Relaxed structures from a DFT study of the reaction GaH(g) → GaH* (adsorption of a growth species) on clean GaN(000-1)-2×2 with Ga adatoms

They can include metastable forms and reference structures, such as a clean host or a free molecule. Learned potentials proposed many of the starting structures, and made any amorphous part.

A slab (Ga52H19N51), relaxed in r2SCAN+rVV10 with the first 45 atoms held:
122
Lattice="11.0051 0 0 -5.5026 9.5307 0 0 0 27.5" pbc="T T F"
H 0.884 0.057 6
H 2.359 0.795 6
H 7.762 2.325 6
H 6.386 3.234 6
H 7.861 3.972 6
H 2.26 5.502 6
H 0.884 6.411 6
H 2.359 7.149 6
H -3.243 8.679 6
N 1.834 0 6.337
N 7.337 3.177 6.337
N 1.834 6.354 6.337
H 7.337 0 6.707
H -0.917 1.588 6.707
H 4.586 1.588 6.707
H 1.834 3.177 6.707
H -0.917 4.765 6.707
H 4.585 4.765 6.707
H -3.668 6.354 6.707
H -0.917 7.942 6.707
H 4.585 7.942 6.707
Ga 1.834 0 8.277
Ga 7.337 0 8.277
Ga -0.917 1.588 8.277
Ga 4.586 1.588 8.277
Ga 1.834 3.177 8.277
Ga 7.337 3.177 8.277
Ga -0.917 4.765 8.277
Ga 4.585 4.765 8.277
Ga -3.668 6.354 8.277
Ga 1.834 6.354 8.277
Ga -0.917 7.942 8.277
Ga 4.585 7.942 8.277
N 3.668 0 8.915
N 9.171 0 8.915
N 0.917 1.588 8.915
N 6.42 1.588 8.915
N -1.834 3.177 8.915
N 3.668 3.177 8.915
N 0.917 4.765 8.915
N 6.42 4.765 8.915
N -1.834 6.354 8.915
N 3.668 6.354 8.915
N -4.585 7.942 8.915
N 0.917 7.942 8.915
Ga 9.163 0.007 10.847
Ga 0.919 1.587 10.856
Ga 6.423 1.594 10.87
Ga 3.664 3.18 10.853
Ga 9.166 3.177 10.867
Ga 0.925 4.764 10.865
Ga 6.423 4.76 10.855
Ga 3.662 6.345 10.868
Ga -1.832 6.356 10.857
Ga -4.573 7.94 10.859
Ga 0.916 7.94 10.854
Ga -1.835 9.529 10.867
N 4.589 7.945 11.449
N 1.832 0.006 11.51
N -0.91 1.59 11.504
N 4.583 1.593 11.487
N 1.829 3.167 11.528
N 7.334 3.186 11.527
N -0.909 4.764 11.485
N 4.599 4.759 11.513
N 7.334 6.34 11.515
N 1.823 6.361 11.517
N -0.907 7.944 11.52
N 1.823 9.522 11.514
Ga -0.908 1.586 13.448
Ga 4.572 1.611 13.42
Ga -0.891 4.765 13.415
Ga 4.592 7.951 13.364
Ga 1.829 0.006 13.454
Ga 1.825 3.158 13.485
Ga 7.329 3.202 13.482
Ga 4.611 4.751 13.466
Ga 7.334 6.321 13.468
Ga 1.812 6.371 13.468
Ga -0.891 7.948 13.475
Ga 1.808 9.512 13.467
N 3.67 0.01 14.043
N 6.41 1.595 14.047
N -1.825 3.183 14.043
N -1.823 6.348 14.044
N 3.675 6.362 13.965
N 6.419 7.932 14.021
N 3.661 9.525 14.019
N 3.657 3.189 14.101
N 0.934 4.763 14.092
N 0.902 1.562 14.211
N 6.421 4.765 14.263
N 0.916 7.944 14.259
Ga 3.731 6.459 15.852
Ga 6.303 7.915 15.941
Ga 3.706 9.415 15.939
Ga 3.727 0.133 15.963
Ga 6.277 1.615 15.967
Ga -1.746 3.293 15.963
Ga 0.892 4.784 16.043
Ga -1.738 6.242 15.965
Ga 3.691 3.159 16.061
Ga 0.862 1.492 16.223
Ga 6.414 4.778 16.345
Ga 0.933 7.946 16.341
N 4.579 7.928 16.617
N 7.38 0.116 16.713
N 4.561 1.631 16.675
N 9.951 1.572 16.7
N 1.797 3.123 16.739
N 7.408 3.089 16.721
N -0.862 4.765 16.674
N 4.475 4.847 16.736
N 1.96 6.303 16.726
N -3.588 6.446 16.713
N -1.026 7.958 16.717
N -3.613 9.403 16.7
Ga 8.248 1.589 17.645
Ga -2.744 7.935 17.644
Ga 3.052 5.29 18.032
Ga 1.804 3.322 18.617
H 1.136 2.402 19.651

A slab (Ga52H19N51), relaxed in r2SCAN+rVV10 with the first 45 atoms held:
122
Lattice="11.0051 0 0 -5.5026 9.5307 0 0 0 27.5" pbc="T T F"
H 0.884 0.057 6
H 2.359 0.795 6
H 7.762 2.325 6
H 6.386 3.234 6
H 7.861 3.972 6
H 2.26 5.502 6
H 0.884 6.411 6
H 2.359 7.149 6
H -3.243 8.679 6
N 1.834 0 6.337
N 7.337 3.177 6.337
N 1.834 6.354 6.337
H 7.337 0 6.707
H -0.917 1.588 6.707
H 4.586 1.588 6.707
H 1.834 3.177 6.707
H -0.917 4.765 6.707
H 4.585 4.765 6.707
H -3.668 6.354 6.707
H -0.917 7.942 6.707
H 4.585 7.942 6.707
Ga 1.834 0 8.277
Ga 7.337 0 8.277
Ga -0.917 1.588 8.277
Ga 4.586 1.588 8.277
Ga 1.834 3.177 8.277
Ga 7.337 3.177 8.277
Ga -0.917 4.765 8.277
Ga 4.585 4.765 8.277
Ga -3.668 6.354 8.277
Ga 1.834 6.354 8.277
Ga -0.917 7.942 8.277
Ga 4.585 7.942 8.277
N 3.668 0 8.915
N 9.171 0 8.915
N 0.917 1.588 8.915
N 6.42 1.588 8.915
N -1.834 3.177 8.915
N 3.668 3.177 8.915
N 0.917 4.765 8.915
N 6.42 4.765 8.915
N -1.834 6.354 8.915
N 3.668 6.354 8.915
N -4.585 7.942 8.915
N 0.917 7.942 8.915
Ga 9.173 0.001 10.855
Ga 0.915 1.586 10.855
Ga 6.432 1.594 10.86
Ga 3.664 3.184 10.856
Ga 9.17 3.173 10.87
Ga 0.925 4.77 10.866
Ga 6.423 4.766 10.855
Ga 3.66 6.35 10.865
Ga -1.836 6.353 10.855
Ga -4.582 7.941 10.87
Ga 0.919 7.939 10.856
Ga -1.845 9.523 10.859
N 4.589 1.582 11.448
N 1.824 0.008 11.52
N -0.907 1.587 11.521
N 1.821 3.169 11.512
N 7.335 3.19 11.52
N -0.909 4.764 11.486
N 4.599 4.772 11.512
N 7.333 6.345 11.521
N 1.829 6.363 11.534
N -0.91 7.942 11.504
N 4.582 7.935 11.486
N 1.831 9.524 11.504
Ga 4.591 1.578 13.364
Ga -0.89 4.765 13.418
Ga -0.908 7.944 13.449
Ga 4.572 7.919 13.418
Ga 1.828 9.524 13.449
Ga 1.808 0.019 13.473
Ga -0.892 1.582 13.476
Ga 1.81 3.16 13.464
Ga 7.334 3.209 13.473
Ga 4.612 4.778 13.464
Ga 7.329 6.329 13.477
Ga 1.824 6.371 13.491
N 3.661 0.005 14.021
N 6.419 1.597 14.021
N -1.823 3.182 14.046
N 3.674 3.168 13.962
N -1.825 6.348 14.041
N 6.41 7.935 14.046
N 3.669 9.52 14.042
N 0.934 4.767 14.098
N 3.659 6.34 14.097
N 0.902 7.969 14.212
N 0.915 1.587 14.261
N 6.421 4.766 14.26
Ga 3.729 3.071 15.849
Ga 3.705 0.115 15.94
Ga 6.302 1.614 15.94
Ga -1.738 3.288 15.966
Ga -1.747 6.237 15.962
Ga 6.275 7.915 15.966
Ga 3.726 9.397 15.962
Ga 0.892 4.75 16.055
Ga 3.695 6.368 16.054
Ga 0.862 8.038 16.225
Ga 0.932 1.586 16.343
Ga 6.415 4.751 16.343
N 4.577 1.603 16.616
N 7.392 0.127 16.701
N 9.978 1.571 16.719
N 7.416 3.083 16.713
N 1.961 3.229 16.73
N 4.478 4.681 16.729
N -0.865 4.766 16.675
N -3.599 6.44 16.719
N 1.802 6.41 16.742
N 4.559 7.897 16.675
N -1.055 7.958 16.701
N -3.627 9.415 16.713
Ga 8.26 1.595 17.644
Ga -2.76 7.94 17.644
Ga 3.058 4.236 18.032
Ga 1.898 6.256 18.621
H 1.345 7.234 19.67

A slab (Ga52H19N51), relaxed in r2SCAN+rVV10 with the first 45 atoms held:
122
Lattice="11.0051 0 0 -5.5026 9.5307 0 0 0 27.5" pbc="T T F"
H 0.884 0.057 6
H 2.359 0.795 6
H 7.762 2.325 6
H 6.386 3.234 6
H 7.861 3.972 6
H 2.26 5.502 6
H 0.884 6.411 6
H 2.359 7.149 6
H -3.243 8.679 6
N 1.834 0 6.337
N 7.337 3.177 6.337
N 1.834 6.354 6.337
H 7.337 0 6.707
H -0.917 1.588 6.707
H 4.586 1.588 6.707
H 1.834 3.177 6.707
H -0.917 4.765 6.707
H 4.585 4.765 6.707
H -3.668 6.354 6.707
H -0.917 7.942 6.707
H 4.585 7.942 6.707
Ga 1.834 0 8.277
Ga 7.337 0 8.277
Ga -0.917 1.588 8.277
Ga 4.586 1.588 8.277
Ga 1.834 3.177 8.277
Ga 7.337 3.177 8.277
Ga -0.917 4.765 8.277
Ga 4.585 4.765 8.277
Ga -3.668 6.354 8.277
Ga 1.834 6.354 8.277
Ga -0.917 7.942 8.277
Ga 4.585 7.942 8.277
N 3.668 0 8.915
N 9.171 0 8.915
N 0.917 1.588 8.915
N 6.42 1.588 8.915
N -1.834 3.177 8.915
N 3.668 3.177 8.915
N 0.917 4.765 8.915
N 6.42 4.765 8.915
N -1.834 6.354 8.915
N 3.668 6.354 8.915
N -4.585 7.942 8.915
N 0.917 7.942 8.915
Ga 0.916 1.584 10.858
Ga 6.425 1.587 10.858
Ga -1.832 3.172 10.859
Ga 3.659 3.187 10.854
Ga 0.926 4.772 10.874
Ga 6.419 4.767 10.852
Ga 3.659 6.348 10.868
Ga -1.829 6.361 10.853
Ga -4.585 7.948 10.869
Ga 0.921 7.931 10.86
Ga -1.841 9.527 10.859
Ga 3.67 9.526 10.857
N 1.835 0.007 11.525
N -0.913 1.586 11.516
N 4.583 1.59 11.463
N 1.821 3.166 11.509
N 7.336 3.184 11.498
N -0.918 4.763 11.48
N 4.597 4.769 11.518
N 1.835 6.363 11.548
N 7.337 6.351 11.494
N 4.582 7.93 11.499
N -0.907 7.953 11.522
N 1.828 9.52 11.501
Ga 4.565 1.612 13.38
Ga 7.346 3.199 13.429
Ga -0.904 4.768 13.411
Ga -3.654 6.361 13.43
Ga 4.569 7.891 13.44
Ga 1.825 9.491 13.441
Ga 1.82 0.025 13.479
Ga -0.904 1.57 13.47
Ga 1.792 3.153 13.465
Ga 4.596 4.776 13.472
Ga 1.842 6.357 13.523
Ga -0.886 7.971 13.475
N 6.416 1.591 13.985
N 3.652 3.181 14.015
N -1.818 6.37 14.023
N -4.585 7.94 14.034
N 3.659 9.506 14.036
N 3.68 0.041 14.093
N 9.163 3.174 14.068
N 0.908 4.762 14.057
N 0.892 1.565 14.226
N 6.46 4.776 14.166
N 3.675 6.317 14.167
N 0.914 7.954 14.247
Ga 6.335 1.55 15.858
Ga 3.527 3.211 15.93
Ga -1.728 6.282 15.937
Ga 3.712 9.354 15.948
Ga 3.715 0.164 16.021
Ga -1.743 3.29 15.989
Ga 0.871 4.714 16.018
Ga 6.287 7.943 15.951
Ga 6.491 4.858 16.131
Ga 3.701 6.305 16.208
Ga 0.905 1.602 16.323
Ga 0.916 7.918 16.304
N 7.367 0.094 16.697
N 9.931 1.56 16.705
N 4.613 1.738 16.656
N 1.816 3.211 16.705
N 4.673 4.62 16.749
N -0.906 4.788 16.655
N -3.572 6.473 16.668
N 4.582 7.891 16.673
N -1.032 7.997 16.73
N -3.615 9.432 16.733
N 7.261 3.044 16.848
N 1.828 6.278 16.776
Ga 8.262 1.533 17.641
Ga -2.76 7.934 17.653
Ga 5.264 3.134 17.905
Ga 1.808 5.372 18.579
H 5.411 3.039 19.426

A slab (Ga52H19N51), relaxed in r2SCAN+rVV10 with the first 45 atoms held:
122
Lattice="11.0051 0 0 -5.5026 9.5307 0 0 0 27.5" pbc="T T F"
H 0.884 0.057 6
H 2.359 0.795 6
H 7.762 2.325 6
H 6.386 3.234 6
H 7.861 3.972 6
H 2.26 5.502 6
H 0.884 6.411 6
H 2.359 7.149 6
H -3.243 8.679 6
N 1.834 0 6.337
N 7.337 3.177 6.337
N 1.834 6.354 6.337
H 7.337 0 6.707
H -0.917 1.588 6.707
H 4.586 1.588 6.707
H 1.834 3.177 6.707
H -0.917 4.765 6.707
H 4.585 4.765 6.707
H -3.668 6.354 6.707
H -0.917 7.942 6.707
H 4.585 7.942 6.707
Ga 1.834 0 8.277
Ga 7.337 0 8.277
Ga -0.917 1.588 8.277
Ga 4.586 1.588 8.277
Ga 1.834 3.177 8.277
Ga 7.337 3.177 8.277
Ga -0.917 4.765 8.277
Ga 4.585 4.765 8.277
Ga -3.668 6.354 8.277
Ga 1.834 6.354 8.277
Ga -0.917 7.942 8.277
Ga 4.585 7.942 8.277
N 3.668 0 8.915
N 9.171 0 8.915
N 0.917 1.588 8.915
N 6.42 1.588 8.915
N -1.834 3.177 8.915
N 3.668 3.177 8.915
N 0.917 4.765 8.915
N 6.42 4.765 8.915
N -1.834 6.354 8.915
N 3.668 6.354 8.915
N -4.585 7.942 8.915
N 0.917 7.942 8.915
Ga 9.167 0.003 10.849
Ga -1.83 6.36 10.846
Ga 3.668 0.004 10.871
Ga 0.921 1.594 10.86
Ga 6.42 1.585 10.87
Ga 3.663 3.181 10.855
Ga 9.173 3.166 10.864
Ga 0.925 4.761 10.873
Ga 6.419 4.758 10.852
Ga 3.658 6.343 10.864
Ga -4.58 7.949 10.859
Ga 0.916 7.943 10.856
N 1.83 0.01 11.51
N -0.906 1.578 11.524
N 4.583 1.598 11.5
N 1.836 3.166 11.539
N 7.337 3.178 11.5
N -0.921 4.765 11.473
N 4.597 4.763 11.518
N 7.334 6.347 11.492
N 1.823 6.365 11.51
N -0.911 7.946 11.519
N 4.583 7.938 11.465
N 1.834 9.522 11.524
Ga 4.569 1.639 13.442
Ga 7.35 3.167 13.436
Ga -0.914 4.763 13.401
Ga 7.342 6.334 13.424
Ga 4.566 7.921 13.382
Ga 1.824 0.045 13.451
Ga -0.881 1.562 13.48
Ga 1.846 3.167 13.515
Ga 4.596 4.752 13.471
Ga 1.793 6.378 13.459
Ga -0.902 7.96 13.473
Ga 1.822 9.503 13.48
N 3.661 0.023 14.04
N 6.421 1.586 14.037
N -1.819 3.16 14.025
N 0.903 4.77 14.028
N 3.65 6.349 14.018
N 6.415 7.941 13.989
N -1.846 6.358 14.062
N 3.682 9.491 14.094
N 3.677 3.212 14.165
N 6.46 4.755 14.166
N 0.898 7.957 14.241
N 0.917 1.582 14.256
Ga -1.733 3.249 15.94
Ga 3.541 6.314 15.927
Ga 6.336 7.993 15.861
Ga 3.712 0.179 15.952
Ga 6.286 1.583 15.954
Ga 0.852 4.78 15.967
Ga -1.752 6.246 15.983
Ga 3.722 9.373 16.022
Ga 6.488 4.669 16.132
Ga 3.685 3.223 16.219
Ga 0.931 1.65 16.347
Ga 0.906 7.918 16.332
N -0.911 4.751 16.641
N 7.393 0.09 16.736
N 9.973 1.539 16.737
N 4.583 1.641 16.673
N 7.43 3.054 16.671
N 1.816 6.278 16.725
N 4.611 7.793 16.656
N -1.071 7.969 16.707
N -3.638 9.445 16.705
N 1.833 3.3 16.778
N 4.675 4.915 16.756
N -3.744 6.494 16.849
Ga -2.74 8.004 17.649
Ga 8.246 1.594 17.657
Ga 5.291 6.405 17.906
Ga 1.937 4.694 18.455
H 5.44 6.51 19.426
